Relaxed structures from a DFT study of interstitial H in amorphous In-Ga-Zn oxide (In:Ga:Zn = 2:1:2)

They can include metastable forms and reference structures, such as a clean host or a free molecule. Learned potentials proposed many of the starting structures, and made any amorphous part.

A periodic cell (Ga14HIn28O91Zn28, charge -1), relaxed in r2SCAN:
162
Lattice="12.7405 0 0 0 12.7405 0 0 0 12.7405" pbc="T T T"
O 5.953 7.227 0.094
Ga 8.138 11.714 0.247
Ga 3.286 1.408 0.342
O 2.257 12.583 0.384
O 1.331 9.63 0.57
In 1.597 4.77 0.74
In 11.051 5.368 0.715
O 11.939 12.022 0.697
O 12.544 3.653 0.789
O 9.779 7.232 0.96
Zn 4.246 7.693 0.998
Ga 8.387 2.544 1.079
O 3.009 3.164 1.063
O 0.288 6.467 1.085
O 7.864 0.576 1.187
O 10.193 1.9 1.298
In 7.684 6.515 1.295
O 9.441 10.929 1.342
In 4.789 4.272 1.434
O 8.907 4.418 1.378
O 3.359 5.965 1.428
In 5.916 0.657 1.919
O 6.528 2.736 1.937
O 7.564 8.684 1.892
In 0.254 10.736 2.044
In 10.259 0.044 2.239
In 9.645 8.969 2.156
O 3.838 1.022 2.257
O 6.251 5.422 2.41
O 11.801 8.959 2.439
O 4.527 8.671 2.629
In 12.329 3.214 2.859
O 11.208 5.034 2.856
Zn 0.05 7.176 2.862
O 0.867 1.512 3.022
H 8.544 6.329 3.021
O 5.438 11.619 2.981
Zn 3.434 12.043 3.046
O 1.468 4.348 3.064
Ga 9.405 4.882 3.216
In 2.649 2.469 3.348
In 6.287 9.52 3.289
O 1.982 10.774 3.308
Ga 6.73 3.916 3.398
O 11.624 11.674 3.424
In 2.942 5.761 3.524
O 4.335 3.789 3.578
Zn 2.94 9.056 3.558
O 1.816 7.512 3.69
O 8.467 3.334 3.828
O 8.898 0.076 3.882
Zn 12.444 0.511 4.237
O 11.199 2.068 4.215
O 9.59 9.158 4.298
Zn 11.555 9.266 4.473
Zn 9.045 11.058 4.615
O 12.214 7.285 4.714
O 7.091 10.653 4.888
O 6.158 1.482 4.989
O 9.504 5.694 4.976
O 6.626 7.958 5
O 3.531 12.428 4.996
In 8.324 1.544 5.172
O 6.486 4.365 5.192
In 5.599 12.161 5.262
O 3.739 6.065 5.351
In 1.969 11.129 5.55
O 2.789 2.508 5.593
In 4.819 3.015 5.626
Ga 11.168 6.135 5.625
Zn 1.145 7.955 5.623
O 2.956 9.245 5.665
O 0.178 9.818 5.709
In 8.617 7.842 5.806
Zn 11.199 2.854 5.921
In 5.74 6.236 5.894
O 0.434 12.615 5.881
Zn 8.328 4.524 6.03
O 11.953 4.664 6.31
O 9.994 11.337 6.337
O 9.286 2.876 6.528
Zn 6.215 9.32 6.465
O 10.43 7.431 6.726
In 1.704 1.27 6.892
Zn 2.892 5.359 6.902
O 7.564 0.093 6.979
O 7.661 6.162 6.981
O 5.328 10.899 6.957
In 11.919 11.129 7.077
O 4.728 4.474 7.226
O 12.53 2.324 7.26
Ga 3.292 8.466 7.296
O 8.003 9.353 7.318
O 1.947 7.196 7.358
O 5.039 7.694 7.357
Ga 8.477 11.201 7.351
O 2.245 11.867 7.603
Ga 0.066 4.183 7.888
O 6.939 2.771 8.087
O 4.697 0.725 8.194
O 1.843 4.533 8.222
Ga 6.504 0.953 8.283
Zn 8.874 2.894 8.468
O 12.077 9.531 8.505
In 4.083 11.379 8.491
In 11.207 7.735 8.557
Ga 5.704 4.015 8.689
Zn 8.256 6.122 8.827
O 12.13 12.275 8.773
O 12.307 6.014 8.87
O 3.387 9.417 8.855
O 1.754 1.45 9.006
Ga 5.305 7.257 9.136
In 11.748 1.487 9.169
O 8.734 11.135 9.154
O 9.675 1.377 9.32
Zn 1.292 12.263 9.269
O 9.159 4.518 9.515
O 6.319 5.653 9.453
In 1.622 6.239 9.544
O 9.336 7.616 9.498
Zn 8.105 9.277 9.496
O 12.282 3.503 9.572
Zn 3.614 1.417 9.704
O 3.735 6.691 9.926
O 6.957 0.486 10.049
O 4.86 3.043 9.97
O 6.269 8.557 9.959
Ga 8.771 12.714 10.084
Zn 0.043 9.829 10.21
Zn 11.327 5.018 10.335
Zn 1.124 2.808 10.636
O 1.254 8.07 10.65
Zn 3.199 8.495 10.562
O 3.962 11.868 10.557
O 1.109 11.26 10.88
Zn 3.569 4.022 11.153
O 12.453 1.451 11.264
O 1.796 4.796 11.271
Zn 5.629 12.434 11.309
O 2.802 2.107 11.38
Ga 8.778 4.287 11.359
Zn 6.194 5.872 11.459
Zn 6.011 2.577 11.581
O 11.434 6.544 11.606
In 9.686 7.761 11.618
O 8.364 9.343 11.593
O 11.386 9.313 11.634
O 9.387 12.25 11.726
O 8.148 5.97 11.825
O 10.513 4.009 11.852
O 7.866 2.833 11.987
In 6.325 9.138 12.032
O 5.217 4.373 12.163
O 4.068 9.143 12.19
In 2.76 10.816 12.154
Zn 0.51 12.735 12.207
Zn 10.741 10.968 12.315
Zn 11.351 2.352 12.547
In 0.175 8.055 12.481
O 5.143 1.134 12.615
O 6.443 11.177 12.564

A periodic cell (Ga14HIn28O91Zn28, charge -1), relaxed in HSE06:
162
Lattice="12.7405 0 0 0 12.7405 0 0 0 12.7405" pbc="T T T"
O 5.965 7.252 0.095
Ga 3.281 1.409 0.329
Ga 8.127 11.704 0.258
O 2.268 12.579 0.358
O 1.312 9.633 0.553
In 1.601 4.778 0.746
In 11.06 5.373 0.718
O 11.944 11.993 0.681
O 12.552 3.666 0.802
O 3.014 3.176 1.041
O 9.776 7.236 0.97
Zn 4.258 7.703 1.004
Ga 8.384 2.522 1.076
O 0.299 6.478 1.077
O 7.839 0.558 1.191
O 10.174 1.854 1.28
In 7.686 6.531 1.304
In 4.783 4.274 1.44
O 8.912 4.381 1.393
O 3.366 5.966 1.442
O 9.429 10.919 1.356
In 5.896 0.66 1.899
O 7.58 8.669 1.943
O 6.535 2.719 1.956
In 0.244 10.73 2.037
In 10.247 0.03 2.244
O 3.828 1.03 2.24
In 9.645 8.962 2.175
O 6.257 5.409 2.384
O 11.794 8.969 2.462
O 4.53 8.693 2.634
O 11.214 5.04 2.841
In 12.361 3.24 2.867
Zn 0.061 7.193 2.86
O 0.886 1.538 3.009
H 8.528 6.309 3.02
O 5.438 11.634 2.963
Zn 3.426 12.042 3.025
O 1.486 4.356 3.061
Ga 9.416 4.869 3.207
In 2.659 2.47 3.343
In 6.286 9.528 3.284
O 1.967 10.771 3.293
Ga 6.745 3.925 3.386
O 11.639 11.712 3.395
In 2.945 5.763 3.526
O 4.329 3.778 3.566
Zn 2.936 9.062 3.562
O 1.826 7.506 3.692
O 8.923 0.097 3.912
O 8.462 3.352 3.873
Zn 12.459 0.536 4.223
O 11.246 2.117 4.216
O 9.586 9.163 4.308
Zn 11.549 9.243 4.495
Zn 9.03 11.066 4.634
O 12.225 7.279 4.724
O 7.069 10.665 4.87
O 9.515 5.708 4.958
O 6.635 7.964 5.012
O 3.524 12.402 4.969
O 6.146 1.472 5.052
In 8.296 1.535 5.2
O 6.464 4.378 5.173
In 5.573 12.156 5.244
O 3.763 6.035 5.337
In 1.962 11.136 5.541
O 2.802 2.477 5.586
In 4.812 3.032 5.612
Ga 11.164 6.142 5.628
Zn 1.152 7.964 5.622
O 2.944 9.258 5.664
O 0.174 9.833 5.715
In 8.614 7.846 5.812
Zn 11.184 2.866 5.934
In 5.751 6.246 5.886
O 0.442 12.623 5.87
Zn 8.328 4.52 5.985
O 11.929 4.678 6.34
O 10.004 11.325 6.347
O 9.27 2.868 6.534
Zn 6.225 9.34 6.465
O 10.424 7.439 6.722
In 1.686 1.277 6.886
Zn 2.912 5.382 6.921
O 5.317 10.913 6.943
O 7.599 0.095 7.01
O 7.668 6.154 6.97
In 11.924 11.134 7.076
O 4.731 4.458 7.227
O 12.526 2.333 7.269
O 1.96 7.2 7.341
O 5.034 7.687 7.346
Ga 3.295 8.472 7.287
O 8.009 9.364 7.312
Ga 8.5 11.204 7.373
O 2.256 11.879 7.585
Ga 0.063 4.187 7.896
O 6.942 2.764 8.117
O 4.713 0.713 8.215
O 1.83 4.557 8.226
Ga 6.514 0.946 8.291
Zn 8.874 2.882 8.483
In 11.199 7.739 8.547
O 12.049 9.538 8.508
In 4.079 11.385 8.48
Ga 5.707 4.013 8.69
O 12.145 12.298 8.744
Zn 8.259 6.103 8.822
O 3.393 9.425 8.835
O 12.302 6.036 8.889
O 1.762 1.46 8.987
Ga 5.299 7.248 9.12
In 11.751 1.492 9.176
O 8.752 11.124 9.167
O 9.688 1.366 9.337
Zn 1.298 12.271 9.251
O 9.156 4.51 9.54
O 6.313 5.654 9.454
O 9.347 7.598 9.502
Zn 8.117 9.263 9.5
O 12.276 3.508 9.572
In 1.613 6.233 9.557
Zn 3.615 1.453 9.678
O 3.724 6.696 9.9
O 6.259 8.55 9.938
O 6.966 0.465 10.049
O 4.863 3.058 9.976
Ga 8.775 12.704 10.092
Zn 0.032 9.821 10.21
Zn 11.311 5.02 10.335
Zn 3.194 8.496 10.537
O 3.968 11.826 10.55
Zn 1.119 2.812 10.641
O 1.248 8.059 10.647
O 1.112 11.255 10.857
Zn 3.569 4.016 11.177
O 12.455 1.454 11.264
O 1.798 4.803 11.284
Zn 5.623 12.421 11.302
O 2.801 2.109 11.371
Ga 8.783 4.283 11.386
Zn 6.2 5.875 11.472
Zn 6.006 2.584 11.591
O 11.421 6.539 11.625
In 9.684 7.747 11.626
O 8.349 9.3 11.59
O 11.383 9.296 11.636
O 9.369 12.221 11.732
O 10.516 4.014 11.871
O 8.147 5.958 11.854
O 7.863 2.831 11.995
In 6.303 9.137 11.988
In 2.748 10.812 12.136
O 5.219 4.38 12.178
O 4.051 9.145 12.175
Zn 0.506 12.718 12.195
Zn 10.727 10.949 12.325
In 0.176 8.05 12.469
O 6.448 11.153 12.546
O 5.136 1.129 12.605
Zn 11.357 2.357 12.563

A periodic cell (Ga14In28O91Zn28), relaxed in r2SCAN:
161
Lattice="12.7405 0 0 0 12.7405 0 0 0 12.7405" pbc="T T T"
O 5.953 7.23 0.095
Ga 8.121 11.664 0.23
Ga 3.275 1.409 0.326
O 2.229 12.586 0.358
O 1.318 9.624 0.561
In 1.63 4.756 0.725
O 11.91 12.056 0.689
O 12.58 3.63 0.798
In 11.069 5.353 0.788
Zn 4.231 7.716 0.968
Ga 8.32 2.5 1.086
O 3.06 3.173 1.058
O 0.306 6.454 1.115
O 9.757 7.158 1.062
O 7.853 0.52 1.192
O 10.127 1.924 1.305
In 7.683 6.468 1.279
In 4.835 4.301 1.437
O 3.384 5.97 1.43
O 9.413 10.902 1.35
O 8.896 4.486 1.52
In 5.896 0.602 1.877
O 6.515 2.71 1.876
In 0.241 10.77 2.01
O 7.594 8.514 2.054
O 3.841 0.99 2.224
In 9.642 8.961 2.169
In 10.193 0.052 2.257
O 11.791 8.993 2.413
O 6.35 5.405 2.486
O 4.493 8.619 2.644
Zn 0.063 7.269 2.84
In 12.501 3.168 2.869
O 11.276 4.891 2.926
O 5.399 11.571 2.968
Zn 3.388 12.03 3.014
O 0.975 1.467 3.094
O 1.59 4.313 3.081
Ga 9.55 4.378 3.266
In 6.252 9.461 3.316
O 1.94 10.774 3.3
In 2.767 2.442 3.391
Ga 6.636 3.804 3.446
O 11.601 11.675 3.41
In 2.936 5.841 3.502
O 4.521 3.684 3.582
Zn 2.932 9.087 3.584
O 1.786 7.55 3.734
O 8.37 3.068 3.801
O 8.881 0.052 3.921
O 11.217 2.089 4.147
Zn 12.436 0.493 4.224
O 9.585 9.166 4.311
Zn 11.546 9.339 4.442
Zn 9 11.039 4.627
O 9.359 5.643 4.666
O 12.132 7.302 4.662
O 7.051 10.628 4.896
O 6.576 7.954 5.017
O 3.477 12.45 4.962
O 6.115 1.425 5.056
O 6.521 4.319 5.244
In 5.527 12.117 5.224
In 8.26 1.45 5.28
O 3.751 5.995 5.321
Ga 11.042 6.076 5.413
In 1.935 11.144 5.548
O 2.81 2.53 5.625
Zn 1.058 7.943 5.633
In 4.848 2.98 5.728
O 2.984 9.295 5.653
O 0.16 9.813 5.714
In 8.555 7.917 5.805
Zn 11.177 2.811 5.886
In 5.741 6.201 5.894
O 0.392 12.623 5.893
Zn 8.342 4.552 6.023
O 11.822 4.669 6.254
O 9.965 11.309 6.347
O 9.27 2.891 6.509
Zn 6.157 9.318 6.504
O 10.307 7.253 6.654
In 1.669 1.295 6.89
Zn 2.859 5.327 6.862
O 7.601 0.112 7.04
O 7.675 6.168 6.954
O 5.337 10.938 6.981
In 11.892 11.137 7.083
O 12.494 2.348 7.245
O 4.713 4.494 7.257
O 1.916 7.195 7.304
O 5.012 7.682 7.335
Ga 3.263 8.463 7.263
O 7.969 9.355 7.335
Ga 8.464 11.194 7.384
O 2.218 11.885 7.596
Ga 12.712 4.229 7.849
O 6.914 2.769 8.081
O 4.672 0.736 8.212
O 1.767 4.544 8.165
Ga 6.48 0.952 8.307
In 11.15 7.698 8.435
Zn 8.858 2.89 8.45
O 11.995 9.508 8.482
In 4.046 11.382 8.487
Ga 5.704 4.027 8.71
Zn 8.259 6.12 8.806
O 3.36 9.409 8.825
O 12.096 12.28 8.778
O 12.264 6.015 8.86
O 1.716 1.458 9.006
Ga 5.276 7.253 9.114
In 11.727 1.501 9.166
O 8.715 11.116 9.185
O 9.653 1.383 9.329
Zn 1.26 12.264 9.264
O 6.322 5.671 9.448
O 9.136 4.508 9.513
In 1.597 6.23 9.51
O 9.34 7.603 9.503
Zn 8.114 9.256 9.518
O 12.246 3.522 9.556
Zn 3.583 1.443 9.696
O 3.707 6.685 9.898
O 6.253 8.556 9.923
O 4.854 3.052 9.982
O 6.945 0.488 10.067
Ga 8.76 12.713 10.091
Zn 12.719 9.801 10.188
Zn 11.35 5.026 10.386
Zn 3.157 8.491 10.528
Zn 1.098 2.822 10.619
O 1.217 8.056 10.624
O 3.938 11.831 10.557
O 1.058 11.237 10.861
Zn 3.566 4.03 11.164
O 12.423 1.473 11.263
Ga 8.783 4.274 11.34
O 1.786 4.801 11.258
Zn 5.606 12.415 11.292
O 2.779 2.121 11.374
Zn 6.2 5.887 11.444
Zn 5.999 2.575 11.588
In 9.684 7.729 11.644
O 8.337 9.288 11.641
O 11.429 6.532 11.671
O 11.36 9.293 11.66
O 9.371 12.228 11.729
O 10.498 4.024 11.911
O 8.155 5.948 11.853
O 7.855 2.852 12.013
In 6.268 9.129 11.972
In 2.723 10.81 12.128
Zn 0.486 0.002 12.176
O 5.226 4.393 12.163
O 4.032 9.122 12.165
Zn 10.739 10.965 12.322
In 0.176 8.039 12.476
O 5.128 1.115 12.587
Zn 11.329 2.348 12.571
O 6.417 11.148 12.556

A periodic cell (Ga14HIn28O91Zn28, charge +1), relaxed in r2SCAN:
162
Lattice="12.7405 0 0 0 12.7405 0 0 0 12.7405" pbc="T T T"
O 5.973 7.254 0.089
Ga 8.131 11.268 0.054
Ga 3.299 1.396 0.309
O 2.234 12.602 0.399
O 1.294 9.614 0.611
In 1.646 4.76 0.682
O 11.93 12.06 0.729
O 12.573 3.651 0.837
In 11.043 5.398 0.775
Zn 4.218 7.681 0.918
Ga 8.345 2.764 1.087
O 3.037 3.127 1.067
O 0.361 6.454 1.069
O 9.727 7.224 1.058
O 7.852 0.071 1.186
O 9.994 1.9 1.236
O 3.422 5.92 1.316
In 7.703 6.492 1.322
O 9.512 10.723 1.251
In 4.842 4.226 1.388
O 9.031 4.5 1.649
In 5.919 0.423 1.727
O 6.591 2.613 1.811
In 0.109 10.688 2.028
In 9.838 0.009 2.076
O 3.902 0.965 2.236
O 7.569 8.464 2.231
In 9.618 8.932 2.295
O 6.359 5.343 2.39
O 5.189 11.248 2.425
O 11.769 8.923 2.567
O 4.346 8.307 2.761
In 12.613 3.45 2.946
O 11.386 5.221 2.877
Zn 12.668 7.007 2.907
Zn 3.43 11.955 2.956
O 1.738 4.405 3.081
O 0.902 1.647 3.196
In 2.821 2.449 3.349
In 6.055 9.459 3.251
O 1.819 10.832 3.298
Ga 6.635 3.781 3.413
Ga 9.781 4.196 3.408
In 3.045 6.044 3.388
Zn 2.753 9.13 3.402
O 11.368 11.838 3.385
O 4.618 3.619 3.52
O 1.683 7.561 3.674
O 8.299 3.055 3.824
O 10.968 2.765 4.027
O 8.756 12.707 3.999
Zn 12.554 0.422 4.069
H 7.44 11.545 4.25
O 9.624 9.286 4.426
Zn 11.582 9.071 4.589
Zn 9.906 11.288 4.636
O 9.436 5.544 4.721
O 6.782 10.959 4.702
O 12.191 7.207 4.828
O 3.491 12.348 4.907
O 6.519 8.133 5.055
O 6.033 1.52 5.175
O 6.502 4.429 5.205
In 8.168 1.49 5.28
O 3.768 5.902 5.256
In 1.929 11.111 5.549
O 2.819 2.494 5.585
Ga 11 6.077 5.571
Zn 1.147 7.909 5.624
O 2.91 9.228 5.649
In 4.801 3.15 5.693
In 5.397 12.333 5.659
In 8.532 8.03 5.818
O 0.146 9.826 5.761
O 0.38 12.64 5.813
Zn 11.13 2.85 5.923
In 5.727 6.287 5.854
Zn 8.294 4.578 6.01
O 11.798 4.675 6.369
O 9.224 2.889 6.516
O 10.07 11.505 6.513
Zn 6.081 9.271 6.647
O 10.261 7.335 6.717
Zn 2.841 5.348 6.836
In 1.622 1.313 6.859
O 7.654 6.268 6.923
O 7.479 0.112 7.013
O 5.248 10.859 7.09
O 12.445 2.317 7.238
In 12 11.145 7.181
O 4.71 4.581 7.279
O 1.943 7.154 7.334
Ga 3.23 8.476 7.293
O 7.947 9.482 7.272
O 4.971 7.677 7.356
Ga 8.472 11.285 7.368
O 2.154 11.88 7.594
Ga 12.725 4.205 7.886
O 6.921 2.816 8.082
O 4.685 0.683 8.158
O 1.778 4.518 8.153
Ga 6.474 1.025 8.35
Zn 8.867 2.94 8.449
In 11.145 7.708 8.51
O 12.01 9.507 8.53
In 3.95 11.361 8.569
Ga 5.705 4.062 8.705
Zn 8.256 6.192 8.777
O 12.272 6.028 8.893
O 3.29 9.394 8.863
O 12.122 12.303 8.856
O 1.727 1.484 8.973
Ga 5.265 7.213 9.126
In 11.694 1.51 9.206
O 8.61 11.192 9.182
O 9.625 1.416 9.341
Zn 1.277 12.33 9.342
O 9.158 4.582 9.468
O 6.347 5.678 9.467
In 1.609 6.211 9.498
O 9.293 7.696 9.537
Zn 8.098 9.335 9.501
Zn 3.58 1.482 9.636
O 12.249 3.514 9.576
O 6.26 8.565 9.845
O 4.857 3.031 9.934
O 3.714 6.665 9.935
Ga 8.745 0.021 10.141
O 6.939 0.608 10.108
Zn 0.028 9.8 10.215
Zn 11.39 5.045 10.414
Zn 1.097 2.814 10.646
O 1.196 8.031 10.624
Zn 3.109 8.46 10.55
O 3.879 11.848 10.589
O 1.073 11.246 10.903
Zn 3.574 4.016 11.123
O 1.787 4.774 11.229
Zn 5.582 12.431 11.229
O 12.42 1.485 11.303
Ga 8.813 4.332 11.283
O 2.791 2.109 11.354
Zn 6.041 2.546 11.538
Zn 6.231 5.859 11.486
O 11.382 6.564 11.674
In 9.665 7.814 11.681
O 11.379 9.292 11.655
O 8.282 9.39 11.72
O 9.389 12.162 11.716
O 10.504 4.037 11.908
O 8.178 5.975 11.886
In 6.158 9.104 11.871
O 7.865 2.947 12.001
O 5.229 4.357 12.119
Zn 0.497 0.028 12.228
O 3.967 9.088 12.18
In 2.71 10.812 12.2
Zn 10.828 10.988 12.299
O 6.346 11.092 12.368
O 5.134 1.113 12.542
In 0.183 8.024 12.48
Zn 11.328 2.369 12.63

A periodic cell (Ga14HIn28O91Zn28, charge +1), relaxed in HSE06:
162
Lattice="12.7405 0 0 0 12.7405 0 0 0 12.7405" pbc="T T T"
O 5.965 7.266 0.089
Ga 8.123 11.246 0.055
Ga 3.301 1.396 0.303
O 2.255 12.594 0.375
O 1.287 9.609 0.578
In 1.641 4.763 0.685
O 11.96 12.019 0.718
O 12.574 3.656 0.842
In 11.039 5.398 0.782
Zn 4.212 7.699 0.937
O 3.041 3.142 1.046
Ga 8.361 2.774 1.088
O 0.374 6.457 1.061
O 9.707 7.224 1.067
O 7.834 0.012 1.21
O 9.979 1.86 1.228
In 7.687 6.52 1.317
O 9.51 10.706 1.25
In 4.822 4.25 1.402
O 3.413 5.929 1.357
In 5.914 0.434 1.719
O 9.054 4.483 1.664
O 6.623 2.588 1.827
In 0.122 10.663 2.011
In 9.796 12.733 2.091
O 3.893 0.976 2.223
O 7.571 8.474 2.241
In 9.617 8.928 2.299
O 6.379 5.324 2.36
O 5.202 11.274 2.408
O 11.766 8.924 2.564
O 4.362 8.369 2.755
In 12.612 3.449 2.937
O 11.402 5.23 2.864
Zn 12.661 7.009 2.906
Zn 3.43 11.948 2.932
O 1.737 4.381 3.085
O 0.898 1.656 3.194
In 6.066 9.495 3.23
In 2.816 2.435 3.345
O 1.811 10.823 3.288
Ga 6.644 3.777 3.4
Ga 9.793 4.203 3.415
In 3.001 6.017 3.412
O 11.346 11.849 3.367
O 4.625 3.593 3.5
Zn 2.764 9.119 3.46
O 1.682 7.549 3.69
O 8.299 3.079 3.869
O 10.982 2.799 4.036
O 8.742 12.72 4.02
Zn 12.557 0.41 4.053
H 7.43 11.565 4.269
O 9.621 9.285 4.421
Zn 11.58 9.072 4.583
Zn 9.902 11.299 4.639
O 9.456 5.544 4.723
O 6.758 10.98 4.69
O 12.184 7.21 4.837
O 3.497 12.321 4.883
O 6.533 8.144 5.052
O 6.026 1.526 5.234
O 6.481 4.45 5.184
O 3.793 5.874 5.242
In 8.152 1.495 5.297
In 1.924 11.126 5.542
O 2.831 2.466 5.573
Ga 10.997 6.089 5.588
Zn 1.13 7.921 5.636
In 4.792 3.17 5.671
O 2.898 9.246 5.651
In 5.379 12.339 5.654
In 5.74 6.307 5.832
In 8.531 8.049 5.828
O 0.141 9.844 5.759
O 0.39 12.647 5.803
Zn 11.113 2.881 5.939
Zn 8.282 4.574 5.976
O 11.78 4.696 6.407
O 9.21 2.886 6.527
O 10.08 11.478 6.515
Zn 6.083 9.29 6.638
O 10.254 7.352 6.723
In 1.607 1.321 6.85
Zn 2.869 5.376 6.863
O 7.654 6.272 6.911
O 7.505 0.114 7.029
O 5.244 10.876 7.082
O 12.449 2.331 7.239
In 11.999 11.137 7.184
O 4.712 4.561 7.276
O 1.951 7.162 7.317
O 4.968 7.678 7.337
Ga 3.23 8.484 7.285
O 7.944 9.494 7.265
Ga 8.486 11.287 7.378
O 2.173 11.89 7.576
Ga 12.729 4.205 7.897
O 6.925 2.811 8.113
O 4.699 0.677 8.174
O 1.771 4.546 8.163
Ga 6.483 1.018 8.352
Zn 8.867 2.928 8.467
In 11.14 7.712 8.511
O 12.007 9.504 8.53
In 3.953 11.366 8.561
Ga 5.704 4.058 8.704
Zn 8.256 6.182 8.77
O 3.299 9.401 8.845
O 12.139 12.325 8.82
O 12.269 6.047 8.917
O 1.738 1.492 8.951
Ga 5.263 7.209 9.103
In 11.699 1.513 9.21
O 8.639 11.18 9.184
Zn 1.285 12.334 9.317
O 9.641 1.405 9.355
O 9.153 4.579 9.486
O 6.337 5.678 9.464
In 1.601 6.206 9.516
O 9.304 7.684 9.542
Zn 8.106 9.328 9.519
Zn 3.586 1.509 9.615
O 12.247 3.514 9.577
O 6.256 8.551 9.838
O 4.864 3.045 9.947
O 3.705 6.673 9.901
Ga 8.752 0.008 10.143
O 6.951 0.58 10.1
Zn 0.028 9.788 10.219
Zn 11.378 5.044 10.417
Zn 3.109 8.459 10.529
O 1.197 8.017 10.625
O 3.89 11.819 10.578
Zn 1.096 2.809 10.652
O 1.083 11.244 10.876
Zn 3.573 4.002 11.15
O 1.791 4.778 11.243
Zn 5.583 12.421 11.227
O 12.422 1.481 11.302
O 2.793 2.104 11.348
Ga 8.813 4.34 11.298
Zn 6.226 5.86 11.489
Zn 6.037 2.559 11.56
O 11.369 6.556 11.7
In 9.668 7.806 11.687
O 11.381 9.274 11.655
O 8.273 9.354 11.716
O 9.375 12.135 11.717
In 6.142 9.094 11.849
O 10.499 4.039 11.923
O 8.168 5.972 11.902
O 7.864 2.959 12.012
O 5.224 4.365 12.144
Zn 0.503 0.01 12.218
O 3.957 9.089 12.164
In 2.706 10.809 12.176
Zn 10.819 10.969 12.315
O 6.354 11.064 12.339
O 5.137 1.109 12.54
In 0.186 8.015 12.472
Zn 11.327 2.368 12.636

A periodic cell (Ga14HIn28O91Zn28, charge +1), relaxed in r2SCAN:
162
Lattice="12.7405 0 0 0 12.7405 0 0 0 12.7405" pbc="T T T"
O 5.967 7.22 0.109
Ga 3.342 1.483 0.305
Ga 8.1 11.669 0.264
O 2.237 12.64 0.394
O 1.308 9.633 0.606
In 1.672 4.761 0.699
O 11.899 12.011 0.677
O 12.652 3.586 0.79
In 11.089 5.35 0.785
Zn 4.274 7.738 1.008
Ga 8.315 2.499 1.116
O 3.093 3.175 1.127
O 0.343 6.43 1.109
O 9.766 7.146 1.064
O 7.866 0.514 1.251
O 10.139 1.938 1.322
In 7.701 6.459 1.289
O 3.411 5.976 1.44
O 9.403 10.876 1.357
In 4.88 4.328 1.46
O 8.896 4.483 1.528
O 6.511 2.692 1.914
In 5.881 0.565 1.994
In 0.059 10.641 2.03
O 7.588 8.495 2.078
In 10.112 0.059 2.24
In 9.619 8.936 2.195
O 3.806 0.944 2.351
Zn 2.211 12.56 2.387
O 6.383 5.408 2.516
O 11.748 8.886 2.474
O 4.525 8.699 2.648
In 12.55 3.152 2.839
Zn 0.094 7.203 2.846
O 11.307 4.872 2.889
O 1.084 1.351 3.067
O 1.599 4.334 3.128
O 5.696 11.588 3.141
Ga 9.58 4.389 3.263
O 1.819 10.91 3.299
In 2.819 2.556 3.414
Zn 2.931 9.266 3.449
In 6.31 9.493 3.374
O 11.521 11.698 3.392
Ga 6.671 3.8 3.471
In 2.937 5.934 3.496
O 4.577 3.713 3.618
O 1.829 7.674 3.648
O 8.416 3.066 3.802
O 8.918 0.064 3.984
H 3.67 12.632 4.123
Zn 12.387 0.456 4.242
O 11.343 2.116 4.162
O 9.611 9.123 4.335
Zn 11.535 9.137 4.56
Zn 9.13 11.038 4.647
O 9.416 5.63 4.682
O 12.258 7.2 4.694
O 6.581 7.932 5.034
O 7.224 10.529 5.049
O 6.146 1.435 5.053
O 3.619 12.412 5.067
In 8.278 1.476 5.304
O 6.568 4.311 5.271
O 3.753 6 5.317
In 5.761 12.079 5.278
Ga 11.074 6.071 5.458
In 1.936 11.138 5.545
O 2.848 2.485 5.622
Zn 1.17 7.971 5.606
O 2.956 9.297 5.639
O 0.158 9.8 5.721
In 4.886 2.972 5.754
In 8.554 7.927 5.835
Zn 11.203 2.819 5.909
In 5.755 6.186 5.894
O 0.431 12.624 5.877
Zn 8.384 4.561 6.04
O 11.809 4.661 6.319
O 9.992 11.297 6.402
O 9.304 2.886 6.527
O 10.374 7.343 6.617
Zn 6.184 9.276 6.566
In 1.671 1.308 6.918
Zn 2.877 5.346 6.872
O 7.554 0.069 7.027
O 7.715 6.168 6.971
O 5.31 10.889 6.972
In 11.917 11.116 7.109
O 12.517 2.338 7.267
O 4.733 4.497 7.26
O 1.966 7.207 7.322
O 5.025 7.67 7.349
Ga 3.297 8.495 7.269
O 7.988 9.308 7.42
Ga 8.459 11.156 7.388
O 2.256 11.901 7.576
Ga 12.737 4.226 7.881
O 6.938 2.758 8.075
O 4.692 0.728 8.231
O 1.792 4.545 8.174
Ga 6.498 0.948 8.331
In 11.168 7.7 8.446
Zn 8.881 2.891 8.469
O 12.028 9.504 8.511
In 4.072 11.39 8.507
Ga 5.738 4.024 8.707
Zn 8.28 6.113 8.83
O 3.38 9.424 8.844
O 12.145 12.282 8.784
O 12.287 6.02 8.876
O 1.747 1.459 9.031
Ga 5.296 7.238 9.128
In 11.734 1.493 9.182
O 8.691 11.128 9.198
O 9.661 1.369 9.337
Zn 1.302 12.262 9.264
O 9.164 4.498 9.537
O 6.346 5.661 9.456
In 1.618 6.255 9.497
O 9.37 7.586 9.521
Zn 8.128 9.246 9.543
O 12.263 3.515 9.578
Zn 3.609 1.463 9.702
O 3.731 6.666 9.922
O 4.886 3.058 9.987
O 6.258 8.542 9.951
O 6.942 0.51 10.101
Ga 8.755 12.712 10.111
Zn 0.004 9.798 10.213
Zn 11.356 5.025 10.387
Zn 3.201 8.483 10.54
Zn 1.115 2.826 10.637
O 1.253 8.071 10.639
O 3.929 11.853 10.594
O 1.088 11.247 10.88
Zn 3.604 4.094 11.113
O 12.439 1.469 11.272
O 1.812 4.811 11.254
Zn 5.608 12.416 11.325
O 2.814 2.159 11.386
Ga 8.801 4.263 11.366
Zn 6.22 5.881 11.455
Zn 6.017 2.568 11.607
O 8.359 9.281 11.649
O 11.455 6.524 11.681
In 9.703 7.717 11.657
O 11.385 9.282 11.679
O 9.351 12.234 11.757
O 10.523 4.019 11.929
O 8.171 5.939 11.861
O 7.869 2.843 12.038
In 6.29 9.12 11.994
In 2.728 10.796 12.146
Zn 0.431 12.692 12.15
O 5.238 4.386 12.178
O 4.04 9.127 12.188
Zn 10.686 10.934 12.309
In 0.205 8.017 12.474
Zn 11.337 2.338 12.58
O 6.409 11.14 12.575
O 5.156 1.111 12.656
